Relaxed surfaces of SeSn3Te2 (P3m1)

Miller indices refer to the conventional cell with roughly a = 4.4 Å, c = 10.8 Å. A slab's termination, or an adsorbate's site, needn't be the most stable one. Unless it was free, the lattice is the bulk crystal's, which may come from another functional.

A (01-12) slab (5 Se, 15 Sn and 10 Te atoms), relaxed in r2SCAN+rVV10 with the first 6 atoms held:
30
Lattice="4.3927 0 0 0 13.2277 0 0 0 26.942" pbc="T T F"
Se 2.196 2.139 13.393
Te 2.196 10.999 13.364
Sn 0 13.156 13.397
Te 2.196 6.46 13.455
Sn 0 8.615 13.489
Sn 0 4.08 13.578
Te 2.196 6.609 7.202
Te 2.196 2.074 7.262
Sn 0 8.675 7.289
Sn 0 4.114 7.399
Se 2.196 11.017 7.386
Sn 0 12.847 7.451
Sn 2.196 6.469 10.233
Sn 2.196 10.984 10.17
Se 0 13.162 10.24
Sn 2.196 1.91 10.306
Te 0 8.809 10.273
Te 0 4.276 10.383
Te 0 0.01 16.55
Sn 2.196 2.186 16.572
Te 0 8.704 16.626
Sn 2.196 10.87 16.609
Se 0 4.394 16.681
Sn 2.196 6.353 16.696
Sn 0 4.265 19.471
Se 2.196 6.594 19.503
Sn 0 12.965 19.544
Te 2.196 2.213 19.597
Sn 0 8.396 19.6
Te 2.196 10.915 19.647

A (11-20) slab (5 Se, 15 Sn and 10 Te atoms), relaxed in r2SCAN+rVV10:
30
Lattice="7.6084 0 0 0 10.8206 0 0 0 23.0655" pbc="T T F"
Te 1.366 3.441 7.147
Te 6.416 7.243 7.128
Sn 3.655 5.096 7.211
Sn 6.169 1.337 7.296
Sn 1.071 8.95 7.271
Se 3.945 10.75 7.414
Sn 0.018 5.294 9.159
Te 2.59 7.151 9.223
Se 0.043 10.701 9.25
Sn 2.538 1.562 9.267
Te 5.133 3.426 9.265
Sn 5.1 8.962 9.265
Sn 6.179 1.423 11.533
Te 1.329 3.558 11.533
Sn 3.656 5.167 11.533
Te 6.51 7.139 11.533
Sn 1.156 8.847 11.533
Se 3.984 10.81 11.533
Sn 2.538 1.562 13.798
Te 5.133 3.426 13.801
Te 2.59 7.151 13.843
Sn 5.1 8.962 13.8
Se 0.043 10.701 13.816
Sn 0.018 5.294 13.907
Se 3.945 10.75 15.651
Sn 6.169 1.337 15.77
Sn 1.071 8.95 15.795
Te 1.366 3.441 15.918
Sn 3.655 5.096 15.855
Te 6.416 7.243 15.937

A (01-12) slab (10 Se, 30 Sn and 20 Te atoms), relaxed in r2SCAN+rVV10 with the first 24 atoms held:
60
Lattice="8.7855 0 0 0 13.2277 0 0 0 29.8397" pbc="T T F"
Te 0 13.187 13.15
Te 4.393 13.187 13.15
Sn 2.196 2.116 13.183
Sn 6.589 2.116 13.183
Se 0 4.327 13.179
Se 4.393 4.327 13.179
Te 0 8.648 13.241
Te 4.393 8.648 13.241
Sn 2.196 10.804 13.275
Sn 6.589 10.804 13.275
Sn 2.196 6.268 13.364
Sn 6.589 6.268 13.364
Te 2.196 2.147 16.262
Te 6.589 2.147 16.262
Sn 0 4.304 16.295
Sn 4.393 4.304 16.295
Se 2.196 6.515 16.29
Se 6.589 6.515 16.29
Te 2.196 10.836 16.353
Te 6.589 10.836 16.353
Sn 0 12.992 16.387
Sn 4.393 12.992 16.387
Sn 0 8.456 16.476
Sn 4.393 8.456 16.476
Sn 2.261 0.215 8.57
Te 6.586 10.945 9.927
Se 6.583 2.012 10.12
Te 2.189 6.409 10.12
Te 6.581 6.492 10.143
Te 2.177 10.872 10.1
Sn 4.74 13.175 10.245
Sn 8.491 13.158 10.218
Se 2.191 2.365 10.26
Sn 0.019 8.557 10.272
Sn 4.369 8.58 10.27
Sn 4.413 4.204 10.394
Sn 8.777 4.232 10.395
Te 4.389 4.339 19.382
Te 8.78 4.316 19.42
Te 4.383 13.029 19.381
Te 0.001 13.053 19.431
Se 4.394 8.739 19.496
Se 8.778 8.71 19.501
Sn 2.244 1.981 19.582
Sn 6.53 1.974 19.597
Sn 2.157 6.546 19.576
Sn 6.619 6.549 19.571
Sn 2.206 10.752 19.651
Sn 6.571 10.755 19.662
Sn 4.391 8.581 22.319
Se 2.05 10.855 22.333
Se 6.722 10.863 22.33
Sn 8.783 3.933 22.441
Sn 4.388 4.183 22.386
Sn 8.783 8.871 22.357
Sn 0.003 12.742 22.432
Te 2.232 1.974 22.492
Te 6.543 1.966 22.493
Te 2.226 6.518 22.479
Te 6.547 6.517 22.478

A (01-13) slab (5 Se, 15 Sn and 10 Te atoms), relaxed in r2SCAN+rVV10 with the first 11 atoms held:
30
Lattice="4.3927 0 0 -2.1964 15.7268 0 0 0 26.9254" pbc="T T F"
Te 0 4.206 11.139
Sn 2.196 1.898 11.731
Se 2.196 15.685 11.933
Sn 0 13.519 12.375
Te 2.196 11.398 12.769
Sn 0 9.087 13.364
Te 2.196 6.967 13.757
Sn 0 4.659 14.348
Se 2.196 2.719 14.551
Sn 0 0.553 14.992
Te 0 14.159 15.386
Sn 0.004 8.011 7.337
Te 2.201 6.071 7.499
Sn 0.002 3.502 8.29
Te 2.199 1.491 8.567
Sn 2.199 14.917 9.278
Se 0.001 13.03 9.526
Sn 2.2 10.919 9.863
Te 0.002 8.694 10.237
Sn 2.196 6.369 10.74
Sn 2.195 11.762 16.182
Te 0.001 9.668 16.442
Sn 2.193 7.237 16.991
Se -0.001 5.408 17.054
Sn 2.191 3.139 17.374
Te -0.003 1.168 17.919
Sn -0.006 14.416 18.385
Te 2.192 12.443 19.008
Sn -0.004 9.635 19.475
Se 2.193 7.927 19.63

A (01-11) slab (8 Se, 24 Sn and 16 Te atoms), relaxed in r2SCAN+rVV10 with the first 20 atoms held:
48
Lattice="8.7855 0 0 -2.1964 11.4698 0 0 0 28.6355" pbc="T T F"
Sn 0 7.412 11.874
Sn 4.393 7.412 11.874
Te 2.196 9.74 12.4
Te 6.589 9.74 12.4
Sn 2.196 0.338 13.017
Sn 6.589 0.338 13.017
Se 0 2.467 13.613
Se 4.393 2.467 13.613
Sn 2.196 4.285 14.318
Sn 6.589 4.285 14.318
Te 0 6.608 14.845
Te 4.393 6.608 14.845
Sn 2.196 8.674 15.463
Sn 6.589 8.674 15.463
Te 0 11.002 15.989
Te 4.393 11.002 15.989
Sn 0 1.599 16.606
Sn 4.393 1.599 16.606
Se 2.196 3.729 17.202
Se 6.589 3.729 17.202
Sn 2.206 1.895 7.557
Te 4.394 3.845 7.707
Te -0.007 3.857 7.705
Sn 2.209 5.804 8.327
Sn 6.665 6.08 8.437
Te -0.01 8.349 8.847
Te 4.409 8.343 8.841
Sn 6.582 10.307 9.446
Sn 2.272 10.328 9.49
Se 2.191 1.214 10.189
Se 6.568 1.12 10.269
Sn -0.08 2.968 10.667
Sn 4.478 2.981 10.662
Te 2.188 5.346 11.291
Te 6.586 5.343 11.266
Sn 0.004 5.732 17.904
Sn 4.357 5.759 17.929
Te 2.19 7.947 18.421
Te 6.586 7.931 18.415
Sn 4.313 10.15 18.837
Sn 0.029 10.249 18.905
Te 0.04 0.819 19.571
Te 4.352 0.821 19.586
Sn 2.153 2.914 19.859
Sn 6.595 3.149 19.978
Se -0.173 5.034 20.617
Se 4.582 5.041 20.628
Sn 6.592 6.728 21.181

A (12-32) slab (8 Se, 24 Sn and 16 Te atoms), relaxed in r2SCAN+rVV10 with the first 24 atoms held:
48
Lattice="11.6221 0 0 3.3206 11.1962 0 0 0 24.103" pbc="T T F"
Se 7.471 0.311 9.932
Te 5.811 7.824 9.919
Sn 8.301 9.634 9.934
Sn 9.962 1.866 10.015
Te 12.452 3.939 9.96
Sn 3.321 5.747 9.975
Se 3.321 0.681 11.322
Te 8.301 4.308 11.35
Te 13.282 8.193 11.309
Sn 4.151 10.003 11.324
Sn 5.811 2.235 11.405
Sn 10.792 6.116 11.365
Se 10.792 1.05 12.711
Te 4.151 4.677 12.739
Te 9.132 8.563 12.698
Sn 11.622 10.373 12.713
Sn 1.66 2.605 12.794
Sn 6.641 6.486 12.755
Se 6.641 1.419 14.101
Te 11.622 5.046 14.129
Sn 2.49 6.855 14.144
Te 4.981 8.932 14.088
Sn 7.471 10.742 14.103
Sn 9.132 2.974 14.184
Te 9.247 3.087 7.298
Te 2.595 6.98 7.254
Sn 11.474 5.004 7.379
Sn 4.785 8.944 7.382
Sn 6.48 1.114 7.488
Se 7.555 10.737 7.483
Te 10.039 7.34 8.523
Sn 12.544 9.029 8.517
Te 5.046 3.487 8.591
Sn 7.576 5.137 8.57
Sn 2.583 1.382 8.685
Se 3.48 11.006 8.668
Sn 11.415 0.108 15.357
Se 2.416 1.902 15.459
Sn 4.685 3.639 15.536
Sn 9.721 7.544 15.469
Te 12.408 9.392 15.488
Te 7.434 5.514 15.551
Sn 7.304 0.326 16.561
Se 10.045 2.138 16.647
Sn 12.328 3.681 16.674
Sn 5.68 7.598 16.672
Te 8.26 9.773 16.812
Te 3.274 5.892 16.86

A (11-20) slab (10 Se, 30 Sn and 20 Te atoms), relaxed in r2SCAN+rVV10 with the first 24 atoms held:
60
Lattice="7.6084 0 0 0 21.6411 0 0 0 25.2618" pbc="T T F"
Sn 6.34 1.421 11.533
Te 1.268 3.438 11.533
Sn 3.804 5.182 11.533
Te 6.34 7.204 11.533
Sn 1.268 8.949 11.533
Se 3.804 10.76 11.533
Sn 6.34 12.242 11.533
Te 1.268 14.259 11.533
Sn 3.804 16.003 11.533
Te 6.34 18.025 11.533
Sn 1.268 19.77 11.533
Se 3.804 21.581 11.533
Sn 2.536 1.421 13.729
Te 5.072 3.438 13.729
Sn 0 5.182 13.729
Te 2.536 7.204 13.729
Sn 5.072 8.949 13.729
Se 0 10.76 13.729
Sn 2.536 12.242 13.729
Te 5.072 14.259 13.729
Sn 0 16.003 13.729
Te 2.536 18.025 13.729
Sn 5.072 19.77 13.729
Se 0 21.581 13.729
Te 6.335 7.158 7
Te 1.046 3.331 7.093
Sn 3.977 5.474 7.191
Sn 1.586 9.271 7.3
Se 3.852 10.715 7.362
Sn 6.394 1.572 7.47
Sn 7.593 5.403 9.079
Sn 5.317 9.028 9.099
Te 2.583 7.15 9.224
Sn 2.265 1.716 9.273
Te 4.974 3.545 9.256
Se 0.198 10.565 9.306
Se 7.535 0.051 9.414
Sn 2.787 12.207 9.36
Te 5.157 14.201 9.446
Te 2.519 17.986 9.455
Sn 7.521 15.986 9.564
Sn 4.771 19.809 9.603
Sn 3.717 5.165 15.698
Sn 0.967 8.989 15.659
Te 1.353 3.38 15.816
Te 6.323 7.165 15.807
Se 3.731 10.872 15.848
Sn 6.591 1.386 15.902
Sn 6.069 12.536 15.989
Te 1.17 14.366 16.006
Te 6.387 17.971 16.038
Se 4.003 21.385 15.956
Sn 3.789 16.223 16.183
Sn 1.513 19.848 16.163
Sn 2.59 12.393 17.792
Se 0.048 21.535 17.899
Sn 5.39 20.091 17.962
Sn 0.173 16.295 18.071
Te 4.85 14.152 18.169
Te 2.531 17.978 18.262
